Relaxed crystal structures

FeNiPtCu (Pmmm), relaxed in r2SCAN:
{"group": "Pmmm", "cell": {"a": 3.78, "b": 3.553, "c": 3.728}, "sites": [["Pt", "1a", 0, 0, 0], ["Fe", "1f", 0.5, 0.5, 0], ["Ni", "1d", 0.5, 0, 0.5], ["Cu", "1g", 0, 0.5, 0.5]]}

FeNi2Pt (Cmcm), relaxed in r2SCAN:
{"group": "Cmcm", "cell": {"a": 5.207, "b": 8.985, "c": 4.173}, "sites": [["Pt", "4c", 0, 0.3335, 0.25], ["Fe", "4c", 0, 0.8395, 0.25], ["Ni", "8g", 0.2462, 0.0792, 0.25]]}

FeNi2Pt (P42/mmc), relaxed in r2SCAN:
{"group": "P4_2/mmc", "cell": {"a": 3.661, "c": 7.307}, "sites": [["Pt", "2e", 0, 0, 0.25], ["Ni", "2f", 0.5, 0.5, 0.25], ["Fe", "2c", 0, 0.5, 0], ["Ni", "2d", 0, 0.5, 0.5]]}
